Relaxed structures: F-43m ErAuSn(100) on Fm-3m PbS(100)

4 cells of ErAuSn(100) on 5 of PbS(100), with [01-1] along [01-3]; the film is strained by +0.4% and +0.4% in the plane and −0.3% along its normal. The learned potential PET-MAD placed the film on the substrate, for up to three pairs of terminations. DFT then relaxed up to 6 Å on each side of the interface, with the rest of the substrate held and the rest of the film rigid, and the same atoms of each slab alone.

The interface (28 Au, 28 Er, 40 Pb, 40 S and 28 Sn atoms), relaxed in r2SCAN+rVV10:
164
Lattice="4.2033 8.4066 0 -8.4066 4.2033 0 0 0 60.48" pbc="T T F"
Pb -2.097 2.104 7.478
S -8.4 4.211 7.524
S -4.197 4.211 7.524
S 0.006 4.211 7.524
Pb -6.3 6.307 7.478
Pb -2.097 6.307 7.478
Pb 2.106 6.307 7.478
S -4.197 8.414 7.524
S 0.006 8.414 7.524
Pb -2.097 10.511 7.478
S -2.096 2.099 10.255
Pb -4.201 4.201 10.299
Pb 0.003 4.201 10.299
S -6.3 6.302 10.255
S -2.096 6.302 10.255
S 2.107 6.302 10.255
Pb -4.201 8.404 10.299
Pb 0.003 8.404 10.299
S -2.096 10.505 10.255
Pb -4.201 12.607 10.299
S 0 0 13.408
Pb -2.102 2.102 13.408
S -4.203 4.203 13.408
S 0 4.203 13.408
Pb -6.305 6.305 13.408
Pb -2.102 6.305 13.408
Pb 2.102 6.305 13.408
S -4.203 8.407 13.408
S 0 8.407 13.408
Pb -2.102 10.508 13.408
Pb 0 0 16.38
S -2.102 2.102 16.38
Pb -4.203 4.203 16.38
Pb 0 4.203 16.38
S -6.305 6.305 16.38
S -2.102 6.305 16.38
S 2.102 6.305 16.38
Pb -4.203 8.407 16.38
Pb 0 8.407 16.38
S -2.102 10.508 16.38
S 0 0 19.353
Pb -2.102 2.102 19.353
S -4.203 4.203 19.353
S 0 4.203 19.353
Pb -6.305 6.305 19.353
Pb -2.102 6.305 19.353
Pb 2.102 6.305 19.353
S -4.203 8.407 19.353
S 0 8.407 19.353
Pb -2.102 10.508 19.353
Pb 0 0 22.325
S -2.102 2.102 22.325
Pb -4.203 4.203 22.325
Pb 0 4.203 22.325
S -6.305 6.305 22.325
S -2.102 6.305 22.325
S 2.102 6.305 22.325
Pb -4.203 8.407 22.325
Pb 0 8.407 22.325
S -2.102 10.508 22.325
Pb -2.141 6.368 25.239
S -4.157 8.445 25.246
Pb -2.068 10.453 25.238
Pb -2.196 2.073 25.344
S -8.379 4.22 25.271
S -0.053 4.214 25.289
Pb 2.076 6.292 25.311
Pb -6.255 6.384 25.328
S -0.043 8.396 25.264
S -4.219 4.239 25.467
Pb 4.074 8.408 28.049
Pb -0.06 3.968 28.125
S 2.179 6.362 28.092
S -1.975 1.909 28.169
S -6.281 6.613 28.15
Pb -4.422 4.428 28.425
Pb -4.173 8.729 28.65
Pb 0.014 8.059 28.691
S -2.51 6.432 28.941
S -1.514 10.369 28.97
Au -3.121 11.723 30.516
Au -0.779 5.289 30.57
Er -3.175 6.484 31.623
Er -0.737 10.51 31.6
Sn -1.977 3.154 31.725
Sn -6.11 5.421 31.718
Sn 0.217 7.495 31.794
Sn -4.132 9.523 31.765
Er 1.389 4.158 31.859
Er 3.122 8.632 31.856
Au -4.047 4.294 33.378
Au -1.961 8.509 33.364
Au 0.151 2.193 33.493
Au 2.252 6.397 33.481
Sn -3.005 6.402 35.019
Sn -0.894 10.6 35.017
Er -1.966 3.265 35.066
Sn 1.204 4.297 35.092
Er -6.128 5.329 35.062
Er 0.121 7.466 35.068
Sn 3.305 8.499 35.092
Er -4.029 9.543 35.068
Au -0.897 5.349 36.707
Au -5.101 7.451 36.707
Au 1.204 9.552 36.707
Au -2.999 11.654 36.707
Sn -1.948 3.248 38.357
Er 1.204 4.298 38.357
Sn -6.151 5.349 38.357
Er -2.999 6.4 38.357
Sn 0.154 7.451 38.357
Er 3.306 8.502 38.357
Sn -4.05 9.552 38.357
Er -0.897 10.603 38.357
Au 0.154 2.197 40.007
Au -4.05 4.298 40.007
Au 2.255 6.4 40.007
Au -1.948 8.502 40.007
Er -1.948 3.248 41.657
Sn 1.204 4.298 41.657
Er -6.151 5.349 41.657
Sn -2.999 6.4 41.657
Er 0.154 7.451 41.657
Sn 3.306 8.502 41.657
Er -4.05 9.552 41.657
Sn -0.897 10.603 41.657
Au -0.897 5.349 43.307
Au -5.101 7.451 43.307
Au 1.204 9.552 43.307
Au -2.999 11.654 43.307
Sn -1.948 3.248 44.957
Er 1.204 4.298 44.957
Sn -6.151 5.349 44.957
Er -2.999 6.4 44.957
Sn 0.154 7.451 44.957
Er 3.306 8.502 44.957
Sn -4.05 9.552 44.957
Er -0.897 10.603 44.957
Au 0.154 2.197 46.607
Au -4.05 4.298 46.607
Au 2.255 6.4 46.607
Au -1.948 8.502 46.607
Er -1.95 3.25 48.288
Sn 1.199 4.288 48.282
Er -6.148 5.349 48.29
Sn -2.993 6.411 48.28
Er 0.156 7.451 48.29
Sn 3.312 8.513 48.28
Er -4.051 9.555 48.288
Sn -0.902 10.593 48.282
Au -0.899 5.35 49.961
Au -5.101 7.453 49.96
Au 1.204 9.555 49.96
Au -3.001 11.655 49.961
Er 1.112 4.114 51.61
Er -2.903 6.595 51.608
Er 3.402 8.696 51.608
Er -0.989 10.419 51.61
Sn -1.874 3.214 51.71
Sn -6.227 5.388 51.709
Sn 0.078 7.49 51.709
Sn -3.976 9.519 51.71
Au -4.051 4.304 52.884
Au 2.254 6.406 52.884

The strained slab of F-43m ErAuSn(100) alone (28 Au, 28 Er and 28 Sn atoms), relaxed in r2SCAN+rVV10:
84
Lattice="4.2033 8.4066 0 -8.4066 4.2033 0 0 0 35.84" pbc="T T F"
Au -0.906 5.365 6.939
Au -3.008 11.67 6.939
Sn -2.014 3.15 7.932
Sn -6.103 5.479 7.932
Sn 0.202 7.58 7.932
Sn -4.115 9.455 7.932
Er 1.393 4.216 8.081
Er -3.205 6.515 8.081
Er 3.1 8.617 8.081
Er -0.709 10.521 8.081
Au 0.145 2.213 9.704
Au -4.058 4.314 9.704
Au 2.247 6.416 9.704
Au -1.957 8.518 9.704
Er -1.954 3.269 11.318
Sn 1.201 4.312 11.331
Er -6.163 5.359 11.318
Sn -3.012 6.418 11.331
Er 0.142 7.461 11.318
Sn 3.293 8.52 11.331
Er -4.055 9.574 11.318
Sn -0.901 10.617 11.331
Au -0.905 5.364 12.972
Au -5.109 7.466 12.972
Au 1.196 9.568 12.972
Au -3.007 11.669 12.972
Sn -1.956 3.263 14.621
Er 1.196 4.314 14.621
Sn -6.159 5.364 14.621
Er -3.007 6.415 14.621
Sn 0.146 7.466 14.621
Er 3.298 8.517 14.621
Sn -4.058 9.568 14.621
Er -0.905 10.619 14.621
Au 0.146 2.212 16.271
Au -4.058 4.314 16.271
Au 2.247 6.415 16.271
Au -1.956 8.517 16.271
Er -1.956 3.263 17.921
Sn 1.196 4.314 17.921
Er -6.159 5.364 17.921
Sn -3.007 6.415 17.921
Er 0.146 7.466 17.921
Sn 3.298 8.517 17.921
Er -4.058 9.568 17.921
Sn -0.905 10.619 17.921
Au -0.905 5.364 19.571
Au -5.109 7.466 19.571
Au 1.196 9.568 19.571
Au -3.007 11.669 19.571
Sn -1.956 3.263 21.221
Er 1.196 4.314 21.221
Sn -6.159 5.364 21.221
Er -3.007 6.415 21.221
Sn 0.146 7.466 21.221
Er 3.298 8.517 21.221
Sn -4.058 9.568 21.221
Er -0.905 10.619 21.221
Au 0.146 2.212 22.871
Au -4.058 4.314 22.871
Au 2.247 6.415 22.871
Au -1.956 8.517 22.871
Sn 1.191 4.304 24.546
Sn -3.001 6.427 24.545
Sn 3.304 8.528 24.545
Sn -0.91 10.609 24.546
Er -1.958 3.266 24.552
Er -6.156 5.365 24.554
Er 0.148 7.466 24.554
Er -4.059 9.571 24.552
Au -0.907 5.365 26.225
Au -5.109 7.468 26.224
Au 1.195 9.57 26.224
Au -3.009 11.67 26.225
Er 1.104 4.13 27.875
Er -2.911 6.61 27.872
Er 3.394 8.712 27.872
Er -0.998 10.435 27.875
Sn -1.882 3.229 27.974
Sn -6.235 5.404 27.973
Sn 0.07 7.505 27.973
Sn -3.984 9.534 27.974
Au -4.059 4.32 29.149
Au 2.246 6.422 29.149
